Relaxed point defects in Bi14Mo5O36 (C2)

Each is one defect in a periodic cell, named by the atoms that it adds and removes. Nearby atoms may have rearranged, and its site needn't be the most stable one. Unless it was free, the lattice is the bulk crystal's, which may come from another functional.

Bi in place of one O atom (Bi29Mo10O71, charge +5), loosely relaxed in r2SCAN:
110
Lattice="1.4572 -5.6651 -8.5401 -1.4572 -5.6651 8.5401 -17.2407 -2.8326 -0.0617" pbc="T T T"
O -13.504 -7.566 -7.712
Bi -9.852 -8.52 -6.565
Bi -15.353 -8.38 -5.796
O -8.289 -7.243 -5.819
O -5.97 -6.17 -5.343
O -11.116 -7.229 -5.219
O -13.723 -9.891 -4.866
Bi -3.813 -5.722 -4.829
O -13.835 -6.996 -4.702
Bi -6.559 -8.173 -4.55
O 0.688 -7.158 -4.524
O 0.651 -4.298 -4.303
O -2.035 -7.028 -3.91
Bi -9.252 -5.3 -3.923
Bi -15.068 -11.36 -3.791
Bi -12.175 -8.621 -3.774
O -2.028 -4.2 -3.772
Bi -15.041 -5.57 -3.4
O -4.763 -7.133 -3.34
O -4.702 -4.372 -3.286
O -7.595 -7.099 -2.972
Bi -0.642 -5.675 -2.908
O -7.579 -9.967 -2.768
O -7.588 -4.34 -2.631
O -10.293 -9.551 -2.525
Bi -3.299 -8.574 -2.391
O -12.429 -4.88 -2.301
Bi -3.254 -2.935 -2.315
O -12.648 -10.494 -2.06
Bi -5.911 -5.641 -1.962
O -15.161 -9.191 -1.778
O -10.362 -6.694 -1.704
O -15.593 -3.819 -1.666
Bi -8.624 -8.441 -1.57
O -13.222 -7.183 -1.468
Bi -8.644 -2.778 -1.539
O -16.531 -12.2 -1.278
O -0.832 -2.29 -1.342
Mo -11.108 -10.699 -1.024
O -1.392 -7.505 -1.049
O -2.208 -4.911 -1.003
O -2.022 -10.242 -0.941
Mo -11.502 -5.595 -0.898
Mo -14.616 -7.904 -0.7
Bi -14.261 -11.313 -0.631
O -15.952 -6.674 -0.563
O -5.103 -3.545 -0.595
O -5.046 -9.368 -0.532
O -10.427 -4.289 -0.384
Mo -14.522 -3.157 -0.413
O -3.743 -1.011 -0.366
O -4.122 -6.871 -0.226
Mo -0.319 -8.509 -0.029
O -10.212 -9.561 0.055
O -6.848 -7.166 0.171
O -13.263 -4.231 0.18
Mo -0.037 -2.516 0.202
O -6.746 -1.391 0.276
O -12.198 -11.311 0.363
Mo -2.59 -11.292 0.396
Mo -2.811 -5.85 0.396
O -16.298 -10.356 0.653
O -11.838 -6.403 0.704
O -14.097 -8.575 0.828
Mo -5.762 -8.428 0.814
Mo -5.815 -2.772 0.842
O -15.913 -4.383 0.863
O -1.26 -1.081 1.022
O -0.875 -9.585 1.318
O -0.727 -3.692 1.275
O -1.654 -6.776 1.435
O -6.942 -9.553 1.518
O -3.549 -4.762 1.548
O -7.038 -3.899 1.461
Bi -8.665 -11.279 1.618
Bi -8.652 -5.694 1.552
O -3.403 -10.558 1.749
Bi -11.39 -8.422 2.041
O -4.796 -7.954 2.244
O -4.808 -2.274 2.238
Bi -13.87 -5.719 2.334
Bi -14.001 -11.372 2.596
Bi -16.88 -8.599 2.666
O -9.783 -7.174 2.811
O -9.8 -4.328 2.847
O -9.779 -9.953 2.937
O -7.388 -6.253 3.115
Bi -2.558 -2.869 3.169
Bi -2.456 -8.54 3.254
O -15.439 -6.967 3.403
O -12.471 -4.264 3.352
O -12.623 -9.971 3.505
O -12.563 -7.088 3.46
Bi -5.223 -5.795 3.721
O -15.355 -9.886 3.817
Bi -7.945 -8.209 4.045
O -0.84 -4.379 4.07
O -0.787 -7.133 4.18
Bi -10.671 -5.582 4.475
O -3.509 -7.034 4.691
O -3.463 -4.14 4.682
Bi -13.539 -8.597 4.935
O -6.209 -7.174 5.215
O -6.143 -4.423 5.224
O -11.378 -8.894 5.409
O -9 -7.11 5.62
Bi -1.992 -5.667 5.58
Bi -7.387 -5.608 6.56
O -15.082 -7.623 7.083
O -11.608 -6.444 7.1

Bi in place of one O atom (Bi29Mo10O71, charge -1), loosely relaxed in r2SCAN:
110
Lattice="1.4572 -5.6651 -8.5401 -1.4572 -5.6651 8.5401 -17.2407 -2.8326 -0.0617" pbc="T T T"
O -13.502 -7.822 -7.674
O -0.351 -6.605 -6.883
Bi -9.879 -8.429 -6.621
O -3.308 -7.785 -6.304
O -8.174 -7.233 -5.964
Bi -15.415 -8.55 -5.84
O -5.89 -6.15 -5.436
O -11.138 -7.202 -5.252
O -13.901 -10.014 -4.911
O -13.946 -7.091 -4.917
Bi -3.693 -5.756 -4.775
Bi -6.499 -8.132 -4.612
O 0.679 -7.23 -4.278
O 0.662 -4.424 -4.296
Bi -9.317 -5.201 -4.062
Bi -12.177 -8.701 -3.904
O -2.046 -7.087 -3.807
O -1.98 -4.177 -3.719
Bi -14.974 -5.73 -3.476
Bi -14.92 -11.343 -3.406
O -9.972 -8.925 -3.261
O -4.731 -7.126 -3.343
O -4.656 -4.394 -3.276
O -7.511 -7.138 -2.971
Bi -0.474 -5.698 -2.806
O -7.538 -4.282 -2.783
O -7.676 -10.032 -2.559
O -12.549 -10.661 -2.409
O -11.845 -4.781 -2.449
Bi -3.268 -8.576 -2.334
Bi -3.253 -2.919 -2.308
Bi -5.956 -5.59 -1.989
O -15.58 -9.4 -1.791
Bi -8.725 -8.362 -1.662
Bi -8.635 -2.651 -1.727
O -9.655 -6.046 -1.509
O -16.548 -12.425 -1.286
O -16.608 -6.767 -1.303
Bi -13.027 -7.185 -1.223
Mo -11.706 -11.297 -0.914
O -2.159 -10.504 -0.893
O -1.286 -7.607 -0.909
O -2.159 -4.824 -0.875
O -1.266 -1.886 -0.852
Mo -11.071 -5.189 -0.84
O -5.159 -9.207 -0.675
O -5.194 -3.576 -0.66
Mo -14.223 -2.883 -0.583
O -10.715 -9.926 -0.419
Mo -14.674 -8.948 -0.306
O -10.335 -3.628 -0.275
O -4.093 -6.799 -0.229
O -4.052 -1.198 -0.237
Mo -0.123 -8.602 -0.018
O -13.014 -4.045 0.021
Mo -0.117 -2.938 0.013
O -13.48 -10.252 0.105
O -6.84 -7.081 0.206
O -6.783 -1.375 0.242
Mo -2.857 -11.421 0.484
Mo -2.884 -5.713 0.499
O -11.931 -12.192 0.703
O -16.156 -10.391 0.72
O -16.107 -4.78 0.69
Mo -5.745 -8.343 0.787
O -11.082 -6.035 0.827
Mo -5.715 -2.673 0.815
O -15.211 -7.978 1.123
O -0.809 -9.553 1.322
O -0.806 -3.878 1.377
Bi -8.613 -11.281 1.519
O -3.781 -10.326 1.484
O -6.913 -9.483 1.488
O -3.783 -4.609 1.525
O -1.822 -6.601 1.618
Bi -8.666 -5.596 1.595
O -6.893 -3.76 1.565
Bi -11.287 -8.331 1.826
O -4.799 -7.815 2.226
Bi -14.092 -5.808 2.245
Bi -13.971 -11.489 2.262
O -9.622 -7.236 2.709
O -9.734 -9.947 2.787
Bi -16.83 -8.529 2.774
O -9.671 -4.286 3.004
O -12.626 -7.222 3.103
O -7.28 -6.234 3.077
O -12.543 -9.957 3.184
O -12.606 -4.472 3.246
Bi -2.43 -8.509 3.327
Bi -2.378 -2.87 3.341
O -15.346 -7.029 3.665
O -15.269 -9.942 3.773
Bi -5.171 -5.769 3.753
Bi -7.931 -8.155 3.944
O -0.832 -7.264 4.295
O -0.778 -4.378 4.309
Bi -10.802 -5.298 4.537
Bi -13.526 -8.612 4.654
O -3.486 -7.069 4.737
O -3.413 -4.199 4.863
O -11.234 -8.79 5.111
O -6.154 -7.145 5.219
O -6.176 -4.363 5.205
O -8.901 -6.992 5.506
Bi -1.941 -5.692 5.747
Bi -7.383 -5.591 6.561
O -16.703 -9.318 6.734
O -11.892 -6.627 6.856
O -14.772 -7.305 7.077

Bi in place of one O atom (Bi29Mo10O71, charge -3, atomic moments summing to 1.8 μB), loosely relaxed in r2SCAN:
110
Lattice="1.4572 -5.6651 -8.5401 -1.4572 -5.6651 8.5401 -17.2407 -2.8326 -0.0617" pbc="T T T"
O -13.514 -7.929 -7.628
O -0.221 -6.762 -7.187
Bi -9.893 -8.419 -6.665
O -3.229 -7.708 -6.428
O -8.206 -7.233 -5.962
Bi -15.401 -8.532 -5.875
O -5.891 -6.182 -5.457
O -11.178 -7.152 -5.277
O -13.969 -7.082 -4.982
O -13.944 -10.008 -4.918
Bi -3.692 -5.733 -4.724
Bi -6.551 -8.133 -4.569
O 0.602 -7.282 -4.316
O 0.626 -4.502 -4.313
Bi -12.205 -8.649 -3.951
Bi -9.315 -5.163 -3.954
O -2.104 -7.14 -3.798
O -2.024 -4.197 -3.712
Bi -14.916 -5.783 -3.461
Bi -14.908 -11.255 -3.33
O -10.012 -8.813 -3.271
O -4.781 -7.113 -3.307
O -4.675 -4.381 -3.249
O -7.563 -7.045 -2.98
Bi -0.377 -5.846 -2.817
O -7.563 -4.196 -2.763
O -7.705 -9.902 -2.558
O -12.535 -10.675 -2.515
O -11.76 -4.742 -2.475
Bi -3.266 -8.554 -2.363
Bi -3.218 -2.901 -2.325
O -15.51 -9.402 -2.064
Bi -6.004 -5.56 -1.975
Bi -8.748 -2.576 -1.656
Bi -8.826 -8.204 -1.623
O -9.573 -5.985 -1.484
Bi -13.001 -7.183 -1.262
O -16.5 -12.47 -1.217
O -0.967 -2.224 -1.172
O -1.309 -7.673 -1.048
Mo -11.821 -11.223 -0.908
O -16.406 -7.259 -0.917
Mo -11.133 -5.182 -0.828
O -1.992 -10.362 -0.738
O -2.086 -4.78 -0.744
O -5.183 -3.567 -0.564
Mo -14.25 -2.888 -0.593
O -10.763 -9.895 -0.46
O -5.059 -9.305 -0.518
O -3.985 -1.022 -0.394
Mo -14.802 -8.896 -0.334
O -4.112 -6.75 -0.335
O -10.175 -3.652 -0.166
O -13.53 -10.262 -0.079
O -12.945 -3.985 -0.061
Mo -0.185 -8.639 -0.048
Mo -0.03 -3.141 0.028
O -6.863 -7.132 0.084
O -6.802 -1.33 0.202
Mo -2.807 -11.375 0.494
O -16.263 -10.284 0.532
Mo -2.897 -5.751 0.507
O -16.016 -4.919 0.584
O -12.012 -12.128 0.75
Mo -5.78 -8.348 0.795
Mo -5.774 -2.633 0.837
O -11.085 -6.017 0.879
O -15.009 -8.038 1.324
O -0.712 -9.492 1.446
O -6.942 -9.457 1.549
O -1.811 -6.714 1.514
O -0.758 -3.848 1.511
Bi -8.657 -11.262 1.557
Bi -8.734 -5.579 1.569
O -3.748 -4.697 1.63
O -3.619 -10.419 1.721
O -6.928 -3.685 1.667
Bi -11.321 -8.266 1.808
Bi -13.908 -11.427 2.192
O -4.771 -7.785 2.16
Bi -14.116 -5.842 2.258
O -9.63 -7.237 2.689
O -9.742 -9.939 2.836
Bi -16.752 -8.531 2.783
O -7.267 -6.288 2.988
O -9.695 -4.285 3.017
O -12.592 -7.164 3.149
O -12.578 -9.901 3.157
O -12.619 -4.412 3.231
Bi -2.413 -8.567 3.349
Bi -2.372 -2.992 3.334
O -15.34 -7.032 3.708
O -15.275 -9.954 3.846
Bi -5.22 -5.778 3.764
Bi -7.995 -8.139 3.968
O -0.889 -7.255 4.306
O -0.826 -4.414 4.297
Bi -10.833 -5.199 4.6
Bi -13.533 -8.575 4.654
O -3.537 -7.097 4.757
O -3.442 -4.24 4.879
O -11.264 -8.742 5.134
O -6.19 -7.141 5.236
O -6.245 -4.343 5.168
O -8.957 -6.887 5.465
Bi -1.904 -5.781 5.706
Bi -7.454 -5.564 6.535
O -16.689 -9.351 6.706
O -12.018 -6.664 6.937
O -14.888 -7.237 7.094

Bi in place of one O atom (Bi29Mo10O71, charge +2, atomic moments summing to 0.9 μB), loosely relaxed in r2SCAN:
110
Lattice="1.4572 -5.6651 -8.5401 -1.4572 -5.6651 8.5401 -17.2407 -2.8326 -0.0617" pbc="T T T"
O -13.616 -7.795 -7.643
Bi -9.876 -8.586 -6.589
O -3.354 -7.856 -6.347
Bi -15.348 -8.451 -5.861
O -8.251 -7.306 -5.929
O -5.935 -6.176 -5.39
O -11.118 -7.237 -5.303
O -13.778 -9.909 -4.858
O -13.874 -7.006 -4.803
Bi -3.748 -5.754 -4.822
Bi -6.535 -8.169 -4.602
O 0.632 -7.226 -4.444
O 0.655 -4.362 -4.319
O -2.04 -7.059 -3.876
Bi -9.314 -5.321 -3.905
Bi -12.215 -8.686 -3.782
Bi -15.054 -11.376 -3.686
O -1.988 -4.213 -3.746
O -4.743 -7.167 -3.365
Bi -14.995 -5.597 -3.422
O -4.688 -4.394 -3.305
O -7.572 -7.072 -3.062
Bi -0.507 -5.712 -2.909
O -7.569 -10.005 -2.808
O -7.609 -4.369 -2.649
O -10.204 -9.44 -2.539
Bi -3.256 -8.58 -2.381
O -12.392 -5.022 -2.307
Bi -3.229 -2.93 -2.323
O -12.528 -10.488 -2.199
O -15.218 -9.011 -2.125
Bi -5.912 -5.653 -2.013
O -10.237 -6.648 -1.559
Bi -8.54 -8.435 -1.544
Bi -8.655 -2.807 -1.537
O -16.595 -12.281 -1.37
O -10.068 -12.104 -1.267
O -13.028 -7.378 -1.315
O -1 -2.08 -1.231
Mo -10.95 -10.606 -1.066
O -1.966 -10.296 -0.895
O -1.42 -7.542 -0.937
O -16.366 -6.947 -0.915
O -2.19 -4.833 -0.902
Mo -11.495 -5.609 -0.838
Bi -14.139 -10.699 -0.672
Mo -14.599 -7.908 -0.747
O -5.151 -3.53 -0.662
O -5.13 -9.306 -0.568
Mo -14.384 -3.082 -0.465
O -10.479 -4.231 -0.352
O -3.817 -1.002 -0.386
O -4.126 -6.84 -0.24
Mo -0.303 -8.622 -0.069
O -10.022 -9.371 0.075
Mo -0.069 -2.83 0.075
O -6.814 -7.062 0.249
O -13.29 -4.349 0.165
O -6.799 -1.439 0.267
Mo -2.635 -11.334 0.436
O -12.185 -10.783 0.412
Mo -2.893 -5.761 0.456
O -16.34 -10.381 0.607
O -16.026 -4.683 0.699
Mo -5.758 -8.378 0.829
O -11.792 -6.38 0.805
Mo -5.799 -2.783 0.824
O -14.576 -7.881 1.052
O -1.451 -1.098 1.227
O -0.841 -9.603 1.368
O -0.814 -3.771 1.374
O -6.953 -9.484 1.538
Bi -8.642 -5.735 1.549
O -3.777 -4.662 1.506
O -6.988 -3.925 1.481
Bi -8.664 -11.283 1.586
O -1.8 -6.604 1.591
O -3.494 -10.48 1.701
Bi -11.332 -8.538 1.94
O -4.769 -7.925 2.246
Bi -13.874 -5.862 2.295
Bi -14.006 -11.442 2.502
Bi -16.854 -8.567 2.657
O -9.754 -7.238 2.775
O -9.797 -4.367 2.833
O -9.808 -10.011 2.948
O -7.386 -6.254 3.135
Bi -2.496 -2.893 3.206
Bi -2.421 -8.558 3.273
O -12.432 -4.282 3.39
O -12.644 -10.024 3.47
O -12.555 -7.155 3.477
O -15.416 -7.029 3.519
O -15.332 -9.932 3.773
Bi -5.187 -5.797 3.759
Bi -7.95 -8.21 4.046
O -0.829 -4.402 4.114
O -0.772 -7.202 4.206
Bi -10.697 -5.583 4.441
O -3.51 -7.06 4.717
O -3.45 -4.18 4.739
Bi -13.567 -8.624 4.871
O -6.219 -7.181 5.22
O -6.121 -4.437 5.252
O -11.402 -8.93 5.42
O -9.005 -7.145 5.63
Bi -1.938 -5.693 5.649
Bi -7.395 -5.616 6.557
O -16.858 -9.316 6.707
O -14.746 -7.609 7.33

Bi in place of one O atom (Bi29Mo10O71, charge +4, atomic moments summing to 0.9 μB), loosely relaxed in r2SCAN:
110
Lattice="1.4572 -5.6651 -8.5401 -1.4572 -5.6651 8.5401 -17.2407 -2.8326 -0.0617" pbc="T T T"
O -13.462 -7.528 -7.71
Bi -9.871 -8.504 -6.576
Bi -15.337 -8.391 -5.824
O -8.283 -7.238 -5.843
O -5.958 -6.164 -5.36
O -11.113 -7.216 -5.209
O -13.729 -9.898 -4.875
Bi -3.79 -5.728 -4.819
O -13.84 -7.005 -4.718
Bi -6.561 -8.162 -4.56
O 0.696 -7.172 -4.519
O 0.638 -4.338 -4.336
O -2.022 -7.033 -3.9
Bi -9.272 -5.274 -3.916
Bi -15.05 -11.355 -3.762
Bi -12.175 -8.612 -3.775
O -2.017 -4.206 -3.759
Bi -15.042 -5.568 -3.38
O -4.758 -7.139 -3.348
O -4.69 -4.374 -3.286
O -7.6 -7.086 -2.987
Bi -0.605 -5.683 -2.92
O -7.574 -9.959 -2.775
O -10.273 -9.529 -2.567
O -7.589 -4.327 -2.628
Bi -3.277 -8.576 -2.402
O -12.432 -4.868 -2.3
Bi -3.226 -2.923 -2.318
O -12.617 -10.513 -2.074
Bi -5.908 -5.631 -1.969
O -15.164 -9.222 -1.803
O -15.502 -3.807 -1.773
O -10.395 -6.705 -1.719
Bi -8.635 -8.435 -1.588
O -13.261 -7.161 -1.465
Bi -8.646 -2.764 -1.537
O -0.821 -2.28 -1.4
O -16.539 -12.2 -1.268
Mo -11.114 -10.706 -1.025
O -1.404 -7.502 -1.02
O -2.163 -4.877 -0.955
O -2.033 -10.281 -0.945
Mo -11.518 -5.598 -0.895
Mo -14.639 -7.94 -0.699
Bi -14.255 -11.42 -0.605
O -16.001 -6.763 -0.559
O -5.119 -3.556 -0.589
O -5.056 -9.346 -0.541
O -10.41 -4.316 -0.384
Mo -14.567 -3.248 -0.358
O -3.803 -1.014 -0.375
O -4.109 -6.842 -0.24
O -10.25 -9.513 0.024
Mo -0.317 -8.506 -0.012
O -6.835 -7.129 0.179
O -13.193 -4.21 0.204
Mo -0.098 -2.553 0.189
O -6.759 -1.375 0.262
O -12.149 -11.365 0.359
Mo -2.63 -11.312 0.395
Mo -2.794 -5.843 0.408
O -16.304 -10.36 0.677
O -11.84 -6.419 0.707
O -14.106 -8.591 0.841
Mo -5.766 -8.407 0.809
O -15.864 -4.346 0.751
Mo -5.822 -2.754 0.835
O -1.331 -1.115 1.034
O -0.883 -9.591 1.32
O -0.655 -3.707 1.414
O -6.954 -9.525 1.511
O -1.652 -6.776 1.461
O -7.046 -3.871 1.477
Bi -8.671 -11.264 1.619
Bi -8.659 -5.683 1.556
O -3.537 -4.762 1.566
O -3.432 -10.546 1.74
Bi -11.41 -8.407 2.042
O -4.794 -7.937 2.233
O -4.802 -2.259 2.217
Bi -13.883 -5.724 2.321
Bi -14.017 -11.351 2.607
Bi -16.89 -8.564 2.661
O -9.784 -7.171 2.798
O -9.818 -4.314 2.84
O -9.787 -9.947 2.941
O -7.395 -6.233 3.125
Bi -2.51 -2.899 3.165
Bi -2.44 -8.553 3.254
O -12.488 -4.256 3.335
O -15.418 -6.978 3.434
O -12.629 -9.958 3.522
O -12.569 -7.07 3.46
Bi -5.211 -5.789 3.726
O -15.347 -9.889 3.848
Bi -7.945 -8.194 4.043
O -0.828 -4.39 4.107
O -0.797 -7.158 4.182
Bi -10.691 -5.56 4.477
O -3.519 -7.044 4.696
O -3.451 -4.161 4.691
Bi -13.58 -8.586 4.956
O -6.208 -7.17 5.213
O -6.136 -4.418 5.223
O -11.391 -8.88 5.423
O -9 -7.104 5.62
Bi -1.978 -5.701 5.609
Bi -7.386 -5.597 6.557
O -15.108 -7.65 7.099
O -11.566 -6.415 7.07

Bi in place of one O atom (Bi29Mo10O71, charge -2, atomic moments summing to 1 μB), loosely relaxed in r2SCAN:
110
Lattice="1.4572 -5.6651 -8.5401 -1.4572 -5.6651 8.5401 -17.2407 -2.8326 -0.0617" pbc="T T T"
O -13.53 -7.896 -7.634
O -0.225 -6.754 -7.174
Bi -9.895 -8.413 -6.665
O -3.237 -7.708 -6.415
O -8.204 -7.231 -5.974
Bi -15.398 -8.52 -5.867
O -5.895 -6.183 -5.462
O -11.175 -7.165 -5.293
O -13.973 -7.069 -4.964
O -13.938 -10.008 -4.926
Bi -3.71 -5.732 -4.742
Bi -6.55 -8.133 -4.581
O 0.608 -7.264 -4.297
O 0.652 -4.466 -4.28
Bi -12.205 -8.645 -3.952
Bi -9.311 -5.176 -3.974
O -2.103 -7.116 -3.801
O -2.008 -4.204 -3.715
Bi -14.935 -5.749 -3.48
Bi -14.896 -11.297 -3.377
O -10.011 -8.831 -3.278
O -4.782 -7.111 -3.315
O -4.668 -4.379 -3.247
O -7.563 -7.056 -2.982
Bi -0.44 -5.812 -2.828
O -7.558 -4.204 -2.776
O -12.569 -10.679 -2.515
O -7.708 -9.922 -2.54
O -11.831 -4.802 -2.48
Bi -3.275 -8.551 -2.358
Bi -3.219 -2.901 -2.32
O -15.518 -9.393 -1.994
Bi -5.998 -5.563 -1.977
Bi -8.723 -2.59 -1.68
Bi -8.815 -8.228 -1.638
O -9.578 -5.957 -1.478
O -16.516 -12.468 -1.243
Bi -12.888 -7.291 -1.162
O -0.972 -2.203 -1.158
O -1.312 -7.659 -1.024
Mo -11.827 -11.238 -0.926
O -16.398 -7.229 -0.897
O -1.992 -10.376 -0.765
Mo -11.13 -5.175 -0.831
O -2.089 -4.779 -0.749
O -5.175 -3.558 -0.579
Mo -14.262 -2.882 -0.588
O -10.816 -9.873 -0.469
O -5.06 -9.299 -0.531
Mo -14.795 -8.883 -0.377
O -3.986 -1.027 -0.385
O -4.111 -6.745 -0.32
O -10.269 -3.607 -0.242
O -13.573 -10.288 -0.076
Mo -0.189 -8.646 -0.05
O -12.998 -4.009 -0.039
Mo -0.028 -3.114 0.041
O -6.863 -7.134 0.1
O -6.799 -1.331 0.203
Mo -2.804 -11.372 0.491
O -16.257 -10.317 0.547
Mo -2.898 -5.738 0.514
O -16.019 -4.891 0.605
O -12.015 -12.12 0.744
Mo -5.771 -8.35 0.797
Mo -5.766 -2.633 0.833
O -11.08 -5.972 0.883
O -15.001 -8.14 1.294
O -0.732 -9.506 1.434
Bi -8.652 -11.261 1.544
O -1.819 -6.691 1.548
O -0.76 -3.837 1.515
O -6.929 -9.466 1.55
Bi -8.72 -5.579 1.581
O -3.756 -4.676 1.622
O -3.618 -10.403 1.707
O -6.922 -3.689 1.653
Bi -11.317 -8.281 1.836
Bi -13.909 -11.431 2.163
O -4.769 -7.789 2.17
Bi -14.08 -5.823 2.26
O -9.628 -7.22 2.706
O -9.735 -9.941 2.835
Bi -16.776 -8.539 2.771
O -7.258 -6.277 3.001
O -9.688 -4.275 3.019
O -12.575 -9.915 3.158
O -12.604 -7.177 3.163
O -12.621 -4.424 3.23
Bi -2.413 -8.563 3.341
Bi -2.37 -2.971 3.339
O -15.358 -7.026 3.676
O -15.297 -9.946 3.828
Bi -5.202 -5.773 3.765
Bi -7.977 -8.138 3.962
O -0.825 -7.312 4.331
O -0.82 -4.433 4.294
Bi -10.824 -5.218 4.588
Bi -13.536 -8.605 4.665
O -3.5 -7.088 4.744
O -3.429 -4.223 4.889
O -11.276 -8.763 5.135
O -6.171 -7.14 5.234
O -6.23 -4.341 5.176
O -8.946 -6.907 5.475
Bi -1.906 -5.758 5.735
Bi -7.436 -5.568 6.544
O -16.705 -9.327 6.703
O -11.995 -6.626 6.92
O -14.855 -7.258 7.098

Bi in place of one O atom (Bi29Mo10O71, charge -4, atomic moments summing to 0.9 μB), loosely relaxed in r2SCAN:
110
Lattice="1.4572 -5.6651 -8.5401 -1.4572 -5.6651 8.5401 -17.2407 -2.8326 -0.0617" pbc="T T T"
O -13.53 -7.938 -7.606
Bi -9.901 -8.396 -6.666
O -3.202 -7.695 -6.455
O -8.201 -7.234 -5.966
Bi -15.396 -8.51 -5.867
O -5.899 -6.198 -5.47
O -11.163 -7.158 -5.253
O -13.961 -10.015 -4.95
O -13.989 -7.079 -4.961
Bi -3.732 -5.739 -4.734
Bi -6.588 -8.15 -4.574
O 0.586 -7.287 -4.283
O 0.609 -4.492 -4.299
Bi -12.222 -8.652 -3.912
Bi -9.282 -5.153 -3.91
O -2.126 -7.129 -3.796
O -2.024 -4.212 -3.712
Bi -14.906 -5.777 -3.446
Bi -14.794 -11.285 -3.334
O -4.792 -7.108 -3.307
O -4.675 -4.377 -3.254
O -10.047 -8.843 -3.228
O -7.591 -7.053 -2.975
Bi -0.427 -5.851 -2.838
O -7.537 -4.194 -2.837
O -12.546 -10.758 -2.653
O -7.72 -9.891 -2.513
O -11.782 -4.729 -2.466
Bi -3.279 -8.543 -2.367
Bi -3.22 -2.899 -2.331
O -15.478 -9.376 -2.039
Bi -6.049 -5.536 -1.998
Bi -8.866 -8.189 -1.595
O -9.57 -5.947 -1.476
O -16.491 -12.517 -1.223
Bi -12.947 -7.208 -1.2
O -0.965 -2.238 -1.193
O -1.29 -7.692 -1.091
Mo -11.866 -11.144 -0.903
O -16.411 -7.276 -0.856
Mo -11.16 -5.138 -0.812
O -1.956 -10.344 -0.722
O -2.082 -4.78 -0.739
O -5.171 -3.563 -0.557
Mo -14.278 -2.878 -0.588
O -5.043 -9.325 -0.497
O -10.706 -9.932 -0.359
Mo -14.831 -8.875 -0.376
O -3.957 -1.001 -0.433
O -4.096 -6.761 -0.336
O -10.17 -3.6 -0.161
O -13.503 -10.258 -0.107
Mo -0.193 -8.679 -0.067
O -12.959 -3.963 -0.058
Mo -0.045 -3.138 0.043
O -6.858 -7.147 0.055
O -6.782 -1.308 0.191
Mo -2.786 -11.378 0.487
O -16.266 -10.322 0.473
Mo -2.89 -5.757 0.51
O -16.026 -4.919 0.594
O -12.028 -12.17 0.787
Mo -5.783 -8.35 0.792
Mo -5.772 -2.619 0.834
O -11.085 -5.947 0.906
O -14.971 -8.199 1.321
O -1.661 -1.124 1.319
Bi -8.682 -11.256 1.546
O -0.696 -9.481 1.465
O -1.799 -6.738 1.5
O -0.772 -3.851 1.53
O -6.942 -9.459 1.551
Bi -8.755 -5.551 1.586
O -3.738 -4.719 1.649
O -3.586 -10.441 1.739
O -6.917 -3.661 1.688
Bi -11.336 -8.265 1.784
Bi -13.817 -11.438 2.127
O -4.765 -7.793 2.155
Bi -14.071 -5.802 2.25
O -9.621 -7.254 2.655
O -9.744 -9.938 2.828
Bi -16.763 -8.564 2.807
O -7.249 -6.306 2.963
O -12.585 -9.88 3.137
O -12.59 -7.153 3.147
O -9.656 -4.285 3.064
O -12.645 -4.416 3.227
Bi -2.409 -8.588 3.349
Bi -2.347 -3.003 3.354
O -15.356 -7.024 3.67
Bi -5.243 -5.786 3.757
O -15.317 -9.916 3.911
Bi -8.026 -8.154 3.963
O -0.866 -7.291 4.321
O -0.835 -4.472 4.288
Bi -13.515 -8.558 4.658
Bi -10.858 -5.232 4.652
O -3.526 -7.109 4.75
O -3.433 -4.228 4.902
O -11.266 -8.747 5.137
O -6.182 -7.147 5.234
O -6.257 -4.338 5.158
O -8.955 -6.848 5.424
Bi -1.908 -5.792 5.72
Bi -7.474 -5.563 6.522
O -16.713 -9.354 6.722
O -11.897 -6.568 6.786
Bi -10.334 -8.09 6.921
O -14.92 -7.231 7.092
